Relaxed crystal structures

RhVSe4 (P-42m), relaxed in PBEsol:
{"group": "P-42m", "cell": {"a": 5.16, "c": 5.717}, "sites": [["V", "1a", 0, 0, 0], ["Rh", "1c", 0, 0, 0.5], ["Se", "4n", 0.2493, 0.2493, 0.2404]]}

VSe2 (P-3m1), relaxed in PBEsol:
{"group": "P-3m1", "cell": {"a": 3.277, "c": 6.176}, "sites": [["V", "1a", 0, 0, 0], ["Se", "2d", "1/3", "2/3", 0.2543]]}
